Relaxed structures: amorphous As37S39Se24

A learned potential made each cell by melting and quenching, and DFT then relaxed it at 0 K.

A cell of the glass, with its volume free (As36S38Se23), relaxed in r2SCAN+rVV10:
97
Lattice="13.8915 0 0 0 13.8915 0 0 0 13.8915" pbc="T T T"
As 6.986 3.439 0.189
As 8.116 13.829 0.269
As 4.07 5.254 0.374
As 2.657 12.173 0.357
Se 11.108 11.358 0.637
As 8.833 10.594 0.708
Se 5.855 13.089 0.747
S 9.353 8.388 0.795
As 4.629 9.079 0.828
As 3.584 1.816 1.307
S 12.535 2.435 1.269
Se 2.042 3.621 1.254
Se 1.743 0.179 1.513
Se 8.404 2.016 1.499
As 11.702 4.633 1.467
Se 3.279 7.198 1.594
As 7.46 7.424 1.738
Se 5.706 4.414 1.994
Se 3.16 10.566 2.114
S 6.248 9.215 2.439
S 11.59 1.103 2.464
S 13.411 5.574 2.566
S 12.87 9.396 2.974
As 11.535 11.236 2.995
S 10.161 4.432 3.12
S 8.773 13.407 3.6
As 0.525 3.832 3.748
As 10.347 6.703 3.651
S 9.611 10.3 3.78
S 8.162 7.154 3.89
S 0.772 12.014 3.932
S 2.294 5.115 4.245
As 5.927 12.124 4.256
S 12.227 1.221 4.372
S 5.702 0.572 4.505
As 7.84 1.374 4.623
As 0.106 9.903 4.854
As 0.265 0.004 4.981
Se 3.555 8.32 4.993
Se 2.232 1.288 5.216
As 9.349 12.009 5.273
S 3.952 11.948 5.361
S 5.097 6.854 5.597
Se 7.541 4.531 5.712
S 13.597 4.194 5.972
As 1.18 5.887 6.093
Se 10.603 6.725 6.053
Se 7.192 11.325 6.137
Se 12.169 10.486 6.241
As 9.915 4.434 6.376
As 4.204 10.068 6.582
S 8.064 0.956 6.885
S 4.748 2.494 6.947
S 13.633 13.819 7.123
As 5.851 0.467 7.267
As 1.252 1.642 7.504
S 2.175 10.545 7.501
S 2.6 5.052 7.69
As 4.223 6.69 7.704
As 7.264 3.798 7.977
As 12.917 9.608 8.396
S 9.376 4.537 8.563
S 9.903 11.042 8.798
Se 2.717 0.357 8.885
Se 5.82 5.535 9.027
S 10.764 9.214 9.076
As 4.159 2.339 9.189
Se 2.285 9.194 9.239
S 13.259 11.534 9.467
S 10.768 0.268 9.648
S 6.028 1.15 9.558
S 6.219 9.394 10.024
S 12.258 6.316 10.302
S 0.878 3.805 10.397
As 11.168 12.06 10.365
Se 5.119 11.234 10.483
As 0.641 6.022 10.679
As 2.746 10.812 10.914
Se 8.715 7.435 11.059
S 11.406 3.168 11.451
Se 13.676 0.683 11.732
As 7.422 5.493 11.727
As 11.243 0.949 11.789
S 13.015 9.23 12.011
As 7.186 9.008 12.059
S 7.499 0.775 12.169
As 13.58 3.044 12.2
Se 8.703 10.94 12.178
S 2.708 9.038 12.315
As 12.147 7.136 12.42
As 5.347 13.867 12.386
Se 5.453 6.649 12.482
Se 3.864 1.884 12.783
S 0.244 6.089 12.939
As 0.765 9.308 13.572
S 0.571 11.568 13.601
S 8.556 5.019 13.663

A cell of the glass, with its volume free (As36S38Se24), relaxed in r2SCAN+rVV10:
98
Lattice="13.9987 0 0 0 13.9987 0 0 0 13.9987" pbc="T T T"
S 0.716 11.847 0.233
As 8.256 6.879 0.264
As 11.44 8.845 0.343
Se 3.133 1.849 0.444
Se 6.51 2.807 0.388
S 10.95 1.681 0.571
As 12.717 5.567 0.553
As 4.895 6.81 0.803
S 1.347 8.095 0.952
Se 3.692 10.301 1.004
As 12.62 12.237 1.035
S 6.644 8.257 1.102
Se 6.88 12.331 1.09
As 7.98 0.399 1.657
As 4.552 3.397 1.678
As 10.306 3.548 1.72
Se 9.982 7.489 1.804
S 11.935 10.267 2.031
Se 0.073 6.749 2.18
As 3.288 8.266 2.168
As 8.702 11.14 2.177
As 1.78 11.307 2.171
S 12.44 4.086 2.257
Se 2.97 13.371 2.671
Se 13.332 1.07 2.839
Se 9.756 13.252 2.811
Se 7.193 5.124 2.932
Se 13.2 12.763 3.31
S 4.812 2.176 3.565
Se 9.805 2.426 3.813
S 2.392 4.607 4.012
As 7.702 7.104 4.321
S 8.044 10.726 4.318
As 0.089 8.96 4.472
Se 5.025 10.33 4.487
As 0.976 1.678 4.612
As 8.067 3.786 4.749
As 4.314 3.872 5.046
As 7.333 12.829 5.001
As 3.117 13.197 5.073
Se 12.054 7.866 5.265
S 5.693 6.94 5.41
S 1.882 7.825 5.382
Se 2.862 10.791 5.36
Se 9.339 5.715 5.528
S 13.42 2.93 5.736
As 1.261 5.672 5.721
S 0.969 13.696 5.748
S 13.789 10.56 6.072
As 11.577 10.074 6.219
S 9.037 13.536 6.323
As 5.565 8.967 6.452
Se 3.581 2.173 6.57
Se 8.01 9.018 6.798
S 6.169 12.233 6.869
S 2.903 5.634 7.311
Se 12.024 0.323 7.805
As 7.285 5.544 7.845
As 13.34 2.33 7.951
As 9.637 2.911 8.249
As 7.75 13.215 8.206
As 2.756 3.619 8.32
S 6.587 1.167 8.383
S 11.707 3.864 8.457
S 7.899 7.658 8.534
S 11.398 9.778 8.46
As 13.72 12.743 8.678
As 12.597 7.875 8.754
S 0.791 8.546 8.873
S 1.413 0.149 9.192
S 5.42 5.88 9.212
S 8.629 4.584 9.428
S 4.691 4.036 9.592
S 4.237 8.871 9.785
S 0.572 5.243 9.94
S 4.541 12.352 9.914
Se 9.624 1.397 10.148
As 7.246 1.799 10.472
As 0.851 7.392 10.812
S 3.898 1.366 10.898
S 13.317 12.393 10.887
S 12.929 2.264 11.169
Se 12.485 7.892 11.181
As 5.742 8.094 11.334
As 3.978 10.6 11.251
As 12.989 4.544 11.429
As 1.251 13.493 11.363
S 7.071 13.864 11.686
As 4.849 13.537 11.837
S 6.043 10.197 12.14
Se 9.061 8.167 12.317
As 3.445 3.054 12.4
Se 0.389 1.419 12.589
Se 3.871 7.311 12.689
S 5.532 3.971 12.782
S 0.354 4.718 13.267
S 9.823 9.998 13.253
S 9.216 1.011 13.74

A cell of the glass, with its volume free (As38S40Se24), relaxed in r2SCAN+rVV10:
102
Lattice="14.0472 0 0 0 14.0472 0 0 0 14.0472" pbc="T T T"
As 1.459 10.664 0.059
As 2.746 5.218 0.22
S 0.161 1.601 0.431
S 2.025 7.351 0.371
Se 10.84 2.131 0.491
As 9.133 5.43 0.599
As 1.746 0.074 0.987
S 12.396 9.706 1.196
S 0.392 12.306 1.244
S 6.996 12.375 1.233
Se 7.825 7.38 1.267
Se 5.01 9.435 1.584
Se 3.348 11.088 1.614
As 7.204 0.597 1.74
S 4.965 0.945 1.737
As 13.669 4.909 1.915
As 12.603 1.334 1.986
S 1.855 4.499 2.15
As 11.579 7.939 2.347
Se 7.313 3.64 2.398
Se 10.275 12.49 2.393
S 10.41 5.325 2.497
As 8.228 11.239 2.691
As 9.571 3.277 3.035
As 12.044 10.972 3.069
Se 2.035 0.959 3.223
S 4.219 8.057 3.189
Se 13.585 6.881 3.334
As 5.651 6.267 3.353
Se 13.087 3.154 3.507
As 4.281 0.164 3.751
S 10.959 9.245 4.107
As 1.738 9.999 4.513
S 7.369 7.097 4.594
Se 7.433 12.296 4.769
S 3.749 10.872 5.025
S 0.5 11.872 5.03
Se 4.708 2.179 5.055
S 9.178 3.828 5.232
As 8.141 1.742 5.397
Se 4.355 5.88 5.434
S 10.099 0.655 5.495
As 11.732 5.068 5.796
Se 6.769 10.383 5.939
As 2.006 13.222 5.967
S 13.978 5.608 6.407
As 14 0.581 6.506
As 6.096 7.118 6.495
Se 1.604 8.903 6.684
S 1.37 2.378 6.802
S 11.62 12.119 6.869
S 11.881 3.117 7.039
S 8.527 9.629 7.035
As 9.591 13.14 7.082
As 3.524 10.219 7.239
As 5.153 1.269 7.265
Se 7.138 5 7.306
S 10.658 6.445 7.293
S 7.469 1.581 7.556
As 13.912 3.779 7.614
Se 2.563 12.281 8.139
S 4.303 3.154 8.216
As 9.387 4.955 8.38
S 13.841 0.206 8.698
S 10.267 0.237 8.92
As 12.039 12.875 8.99
As 8.022 9.847 9.314
As 5.798 4.448 9.412
Se 4.453 6.297 9.409
Se 7.293 12.125 9.5
S 10.189 10.332 9.803
Se 13.869 4.061 9.947
S 2.726 9.262 9.942
S 8.955 6.27 10.168
As 5.046 11.899 10.297
S 5.155 0.13 10.405
As 0.941 10.566 10.515
As 2.163 3.616 10.889
As 1.803 7.41 10.94
As 10.909 5.643 11.206
Se 1.72 1.288 11.331
S 12.153 0.667 11.526
S 10.168 3.517 11.561
Se 13.874 8.687 11.57
S 6.657 8.086 11.902
S 4.602 2.895 11.992
As 10.198 10.602 12.099
As 3.927 0.755 12.212
S 12.322 11.421 12.226
S 1.909 11.844 12.229
As 12.08 2.703 12.497
S 5.288 11.253 12.529
S 9.406 12.706 12.471
S 1.162 4.717 12.677
S 6.893 4.997 12.703
Se 7.119 10.08 12.722
S 3.05 8.028 12.801
As 11.48 13.31 13.199
Se 10.797 6.739 13.34
Se 7.282 1.399 13.476
As 6.016 6.841 13.733
As 5.919 3.334 13.971

A cell of the glass, with its volume free (As36S38Se24), relaxed in r2SCAN+rVV10:
98
Lattice="14.0442 0 0 0 14.0442 0 0 0 14.0442" pbc="T T T"
Se 8.074 0.602 0.076
Se 7.173 10.66 0.219
Se 2.866 0.498 0.436
As 7.464 2.911 0.544
S 10.132 8.827 0.511
As 4.822 13.124 0.451
S 11.236 12.488 0.585
S 3.565 11.261 0.655
As 5.177 6.276 1.012
As 0.899 8.995 1.15
As 8.152 8.928 1.619
S 4.779 8.402 1.788
S 11.844 14.007 1.833
Se 12.155 3.934 1.936
As 3.147 3.746 1.958
As 7.919 13.207 2.047
S 7.044 5.793 2.225
S 10.26 2.839 2.29
S 13.976 7.283 2.308
S 5.158 2.818 2.637
Se 5.613 13.516 2.747
Se 1.486 2.244 2.933
S 12.81 10.532 3.142
Se 9.295 10.23 3.322
As 9.576 4.58 3.6
S 2.761 5.301 3.586
As 12.43 8.317 3.602
As 5.947 4.612 3.82
Se 1.21 12.952 3.754
As 10.988 13.329 3.891
Se 8.778 0.354 3.966
As 3.954 11.174 3.986
As 0.854 4.186 4.212
As 0.525 10.768 4.548
S 7.806 3.663 4.696
S 12.152 0.879 5.027
S 3.128 9.234 5.026
S 5.867 10.926 5.177
S 2.934 12.86 5.159
As 8.472 9.382 5.432
Se 11.055 4.247 5.512
Se 9.866 7.378 5.454
S 13.662 8.036 5.565
As 5.202 8.824 5.744
S 6.145 1.222 5.993
S 4.722 2.616 6.03
As 10.594 1.976 6.277
S 1.365 3.34 6.292
S 9.778 11.061 6.268
Se 13.562 11.496 6.593
S 5.709 5.946 6.771
As 2.293 5.209 7.128
As 12.496 9.367 7.065
As 9.018 6.123 7.357
Se 5.462 13.748 7.501
As 5.366 3.953 7.795
S 4.715 8.936 7.997
S 11.943 2.372 8.066
S 7.981 7.919 8.342
Se 0.485 5.938 8.48
As 9.769 10.577 8.501
As 7.345 11.142 8.465
As 7.689 13.594 8.465
As 1.381 8.199 8.563
S 10.89 6.331 8.678
As 5.86 7.15 8.715
S 3.46 4.297 8.894
Se 10.913 12.674 8.917
Se 7.073 3.182 8.965
S 13.397 8.986 9.137
Se 10.485 2.345 9.771
As 4.081 12.758 10.101
S 10.023 5.655 10.371
S 2.443 8.17 10.558
S 7.055 10.57 10.636
Se 7.46 0.065 10.779
S 3.876 0.842 10.818
As 10.75 12.759 11.329
Se 11.542 1.048 11.373
Se 9.198 7.461 11.434
S 2.416 12.13 11.528
Se 1.073 4.923 11.609
S 12.86 11.937 11.613
As 6.075 12.322 11.592
As 6.806 4.729 11.912
As 0.803 7.381 11.937
As 2.11 0.243 12.123
S 8.663 3.734 12.773
Se 6.451 6.919 13.128
Se 5.426 3.313 13.272
S 12.068 6.415 13.3
As 12.161 4.159 13.57
Se 0.537 4.075 13.723
As 9.869 6.739 13.689
S 13.327 9.569 13.694
S 2.071 7.577 13.804
As 13.32 11.834 13.837
As 4.957 9.622 13.928

A cell of the glass, with its volume free (As38S40Se24), relaxed in r2SCAN+rVV10:
102
Lattice="14.1947 0 0 0 14.1947 0 0 0 14.1947" pbc="T T T"
S 12.335 5.242 0.037
As 5.615 5.293 0.005
S 7.825 5.789 0.103
S 9.308 2.721 0.176
As 3.094 9.358 0.195
S 8.217 13.621 0.41
S 4.842 10.765 0.681
Se 12.906 3.306 0.841
S 10.179 7.685 0.825
Se 4.483 0.209 1.02
As 7.924 7.849 1.013
S 1.115 10.23 0.986
As 9.906 0.772 1.172
S 13.414 13.022 1.3
Se 1.919 5.074 1.538
Se 5.46 3.729 1.817
S 12.566 9.249 1.762
As 4.186 12.322 2.237
As 1.011 12.659 2.641
As 12.698 0.446 2.724
As 0.16 3.925 2.716
As 10.86 8.267 2.909
As 0.355 9.154 2.874
Se 8.85 1.662 3.149
As 3.821 4.965 3.088
S 7.589 7.175 3.168
S 9.527 10.123 3.21
S 6.249 12.442 3.237
S 13.003 5.665 3.297
Se 0.566 0.446 3.982
Se 11.27 13.16 4.006
As 7.696 9.218 4.18
Se 3.329 2.965 4.326
Se 0.182 11.118 4.312
As 5.833 0.185 4.404
S 3.917 9.941 4.594
S 7.431 3.971 4.938
As 10.16 0.831 5.002
S 11.929 2.355 4.952
S 1.502 6.008 5.219
Se 3.721 13.662 5.401
As 13.48 5.564 5.504
S 5.933 5.154 5.744
Se 12.941 7.859 6.026
As 4.789 11.519 6.002
S 9.118 4.051 6.091
S 8.487 8.294 6.112
S 7.244 13.707 6.096
As 2.45 9.31 6.23
As 4.624 3.4 6.34
As 12.873 1.386 6.784
Se 0.861 2.419 6.768
S 3.745 7.557 6.945
As 10.738 10.698 7.05
Se 8.375 10.131 7.321
As 2.054 6.158 7.407
S 9.172 2.572 7.516
S 3.309 10.89 7.625
As 6.502 0.826 7.814
As 11.422 7.358 7.844
S 14.193 12.329 7.804
S 3.313 4.316 7.924
S 10.574 12.553 8.311
Se 12.217 2.894 8.579
S 11.608 9.422 8.721
S 8.317 5.594 8.785
Se 4.696 13.691 8.856
As 0.37 3.189 9.028
As 12.61 13.329 9.09
S 5.905 7.408 9.181
S 12.957 6.484 9.31
S 7.933 0.065 9.383
As 8.131 3.472 9.429
Se 0.904 9.33 9.402
As 1.026 11.738 9.75
S 6.481 11.113 10.25
S 0.671 1.3 10.276
As 4.421 8.581 10.419
As 7.14 6.276 10.664
As 6.24 13.343 10.687
S 5.481 4.625 10.912
S 13.295 12.145 10.924
As 2.778 1.675 11.079
Se 9.826 3.668 11.123
As 11.734 6.687 11.219
Se 2.913 6.843 11.205
As 10.789 10.201 11.548
Se 8.862 8.69 11.587
As 1.242 8.546 11.66
S 3.114 13.757 11.828
Se 10.844 0.339 12.239
S 12.327 8.68 12.185
As 7.205 10.288 12.247
As 8.92 1.828 12.327
Se 13.505 5.472 12.312
S 2.555 10.311 12.378
Se 5.618 8.445 12.521
S 5.982 3.661 12.643
As 9.238 12.787 12.769
Se 2.335 2.422 13.371
Se 10.643 11.15 13.776
As 2.421 0.101 13.969

A cell of the glass, with its volume free (As36S38Se24), relaxed in r2SCAN+rVV10:
98
Lattice="13.964 0 0 0 13.964 0 0 0 13.964" pbc="T T T"
As 12.616 1.69 0.075
S 12.867 3.958 0.112
S 7.078 8.764 0.291
As 12.318 9.374 0.277
As 4.52 5.048 0.399
Se 11.221 12.734 0.461
S 0.828 11.821 0.564
Se 6.888 5.169 0.795
As 6.102 10.724 0.859
S 10.321 8.606 1.003
As 9.04 13.411 1.344
S 8.92 1.721 1.401
As 1.423 9.913 1.721
S 3.062 2.21 1.983
As 1.863 13.12 2.112
S 5.128 13.29 2.209
S 13.279 9.21 2.34
S 0.915 5.285 2.501
Se 0.076 0.505 3.055
As 6.958 4.452 3.121
Se 5.759 10.008 3.135
As 4.797 1.429 3.225
As 12.696 5.479 3.196
S 12.122 3.312 3.711
Se 1.939 11.23 3.669
As 1.688 2.119 3.814
S 4.773 4.502 3.832
Se 10.501 0.183 3.874
As 10.866 11.935 3.853
Se 2.876 7.846 4.012
As 5.005 12.083 4.095
Se 7.416 6.432 4.42
As 1.738 5.762 4.548
S 3.303 0.844 4.852
Se 7.047 13.288 4.965
Se 10.027 8.749 5.094
S 8.844 10.551 5.185
Se 13.466 6.361 5.34
As 12.44 9.431 5.54
S 12.206 11.714 5.604
As 5.672 5.346 5.774
As 11.76 3.013 5.932
Se 6.666 3.189 6.321
S 10.57 4.902 6.315
As 3.112 8.043 6.397
S 4.87 9.482 6.461
Se 1.377 9.679 6.831
S 0.476 1.527 6.945
S 13.833 3.499 6.862
As 6.509 12.68 7.169
S 8.131 10.577 7.29
Se 3.179 4.179 7.547
As 10.067 13.29 7.5
S 12.079 9.035 7.733
As 3.841 1.898 8.086
As 11.524 5.632 8.27
As 0.159 8.308 8.427
Se 7.882 0.069 8.454
S 5.325 9.406 8.501
S 9.587 11.136 8.492
Se 0.771 12.582 8.482
As 7.082 3.615 8.671
S 11.341 0.184 8.955
S 6.142 5.661 9.004
S 9.577 6.446 9.135
As 0.393 0.919 9.154
S 5.49 2.286 9.639
S 3.028 6.969 9.597
S 3.773 10.012 9.636
Se 11.425 3.72 9.739
As 4.072 4.936 9.69
As 12.844 11.611 9.715
As 3.762 12.317 9.687
S 2.489 1.53 9.88
Se 0.195 9.607 10.444
As 9.5 4.826 10.746
Se 5.646 12.659 11.172
S 11.015 9.179 11.27
Se 1.189 4.832 11.374
S 2.367 12.171 11.446
As 12.042 7.046 11.599
S 9.046 8.945 11.632
As 2.284 6.971 11.741
S 13.115 12.597 11.72
As 10.925 13.274 12.054
S 11.186 1.566 12.234
S 10.318 5.953 12.532
Se 4.578 6.639 12.55
S 4.581 3.346 12.834
Se 0.824 1.494 12.901
As 4.007 12.556 12.957
Se 7.958 13.484 13.07
As 7.833 1.892 13.355
S 13.202 7.384 13.514
As 1.135 3.792 13.564
As 8.935 9.889 13.711
S 4.145 10.39 13.765
Se 5.452 1.67 13.938
